Relaxed surfaces of Sc3ReOs2Ge2B (Amm2)

Miller indices refer to the conventional cell with roughly a = 3.2 Å, b = 11.9 Å, c = 6.9 Å. A slab's termination, or an adsorbate's site, needn't be the most stable one. Unless it was free, the lattice is the bulk crystal's, which may come from another functional.

A (010) slab (3 B, 6 Ge, 6 Os, 3 Re and 9 Sc atoms), relaxed in r2SCAN:
27
Lattice="3.2849 0 0 0 6.9062 0 0 0 31.3053" pbc="T T F"
Sc 1.642 5.733 7.53
Ge 0 3.325 7.578
Os 0 0.911 8.381
Re 0 5.252 9.673
B 1.642 6.906 9.714
Sc 1.642 2.604 9.755
Os 0 0.779 11.149
Ge 0 3.465 11.696
Sc 1.642 5.586 11.962
Sc 1.642 2.143 13.396
Ge 0 0.018 13.694
Os 0 4.266 14.229
Re 0 1.808 15.653
B 1.642 3.447 15.653
Sc 1.642 6.029 15.653
Os 0 4.266 17.076
Ge 0 0.018 17.612
Sc 1.642 2.143 17.909
Sc 1.642 5.586 19.343
Ge 0 3.465 19.609
Os 0 0.779 20.157
Sc 1.642 2.604 21.55
Re 0 5.252 21.632
B 1.642 6.906 21.591
Os 0 0.911 22.925
Ge 0 3.325 23.727
Sc 1.642 5.733 23.775

A (011) slab (3 B, 6 Ge, 6 Os, 3 Re and 9 Sc atoms), relaxed in r2SCAN with the first 13 atoms held:
27
Lattice="3.2849 0 0 0 6.8713 0 0 0 31.3225" pbc="T T F"
Ge 0 6.859 11.652
Sc 1.642 4.704 11.931
Sc 1.642 1.222 13.421
Ge 0 3.369 13.617
Os 0 5.979 14.224
Sc 1.642 4.193 15.628
B 1.642 6.798 15.648
Os 0 1.57 15.655
Re 0 5.976 17.063
Ge 0 3.388 17.623
Sc 1.642 1.233 17.902
Sc 1.642 4.622 19.392
Ge 0 6.77 19.588
Ge 0 0.136 7.42
Sc 1.642 4.63 7.534
Os 0 2.522 8.351
Sc 1.642 0.729 9.64
B 1.642 3.409 9.691
Os 0 5.059 9.666
Re 0 2.586 11.069
Os 0 2.522 20.232
Sc 1.642 0.663 21.59
B 1.642 3.328 21.612
Os 0 4.982 21.656
Re 0 2.403 22.977
Ge 0 0.025 23.809
Sc 1.642 4.517 23.8

A (100) slab (4 B, 8 Ge, 8 Os, 4 Re and 12 Sc atoms), relaxed in r2SCAN with the first 18 atoms held:
36
Lattice="6.8713 0 0 -3.4007 5.9708 0 0 0 26.3972" pbc="T T F"
Os 5.231 0.012 10.735
Re 0.825 1.42 10.735
Ge 3.413 1.98 10.735
Ge 0.031 3.945 10.735
Os -2.579 4.552 10.735
B 0.003 0.005 12.377
Sc 5.568 2.259 12.377
Sc 2.179 3.749 12.377
Sc -0.793 5.956 12.377
Os 5.231 0.012 14.02
Re 0.825 1.42 14.02
Ge 3.413 1.98 14.02
Ge 0.031 3.945 14.02
Os -2.579 4.552 14.02
B 0.003 0.005 15.662
Sc 5.568 2.259 15.662
Sc 2.179 3.749 15.662
Sc -0.793 5.956 15.662
Ge 3.475 1.97 7.185
Ge -0.008 3.994 7.185
Re 0.63 1.084 7.532
Os 5.186 0.108 7.687
Os -2.473 4.559 7.687
Sc 2.123 3.652 8.981
Sc 2.705 0.006 9.072
Sc -1.333 2.353 9.072
B 3.448 5.932 9.266
Os 5.215 0 17.263
Re 0.838 1.441 17.27
Os -2.581 4.532 17.263
Ge 3.429 1.987 17.512
Ge 0.03 3.963 17.512
B 0.005 0.009 18.603
Sc 5.678 2.069 18.978
Sc 2.28 3.923 18.984
Sc -1.012 5.958 18.978

A (102) slab (5 B, 10 Ge, 10 Os, 5 Re and 15 Sc atoms), relaxed in r2SCAN with the first 13 atoms held:
45
Lattice="7.6161 0 0 -1.6513 7.435 0 0 0 25.65" pbc="T T F"
Ge 6.227 1.394 11.06
Ge 0.011 6.382 11.06
Re 3.876 4.831 12.21
B 2.425 3.023 12.272
Os 2.456 0.786 12.897
Os 0.235 2.568 12.897
Sc 5.806 7.236 12.877
Sc 4.776 2.338 13.163
Sc 1.247 5.169 13.163
Ge 6.21 4.616 13.44
Ge 3.159 7.063 13.44
Re 2.459 3.065 14.59
B 1.009 1.257 14.652
B 5.008 6.243 7.555
Re 0.362 0.451 7.892
Ge 2.961 0.626 8.128
Ge -0.031 3.026 8.128
Sc 2.744 3.421 8.086
Sc 5.445 1.458 8.377
Os 5.296 4.32 8.359
Sc 0.243 5.632 8.377
Os 3.069 6.107 8.359
Re 5.428 6.766 9.741
B 3.854 4.804 9.997
Sc 1.302 1.623 10.455
Os 3.882 2.561 10.479
Os 1.658 4.345 10.479
Sc 6.274 4.075 10.773
Sc 2.617 7.008 10.773
Sc 4.317 5.38 15.132
Os 6.41 0.796 15.259
Os -0.612 6.43 15.259
Sc 3.347 0.537 15.52
Sc -0.202 3.384 15.52
Ge 4.783 2.802 15.902
Ge 1.698 5.277 15.902
B 5.607 6.989 16.901
Re 1.04 1.297 16.993
Os 5.491 4.791 17.431
Os 3.486 6.399 17.431
Sc 2.842 3.543 17.728
Sc 5.968 1.42 17.994
Sc 0.092 6.134 17.994
Ge 3.31 0.864 18.217
Ge 0.126 3.419 18.217
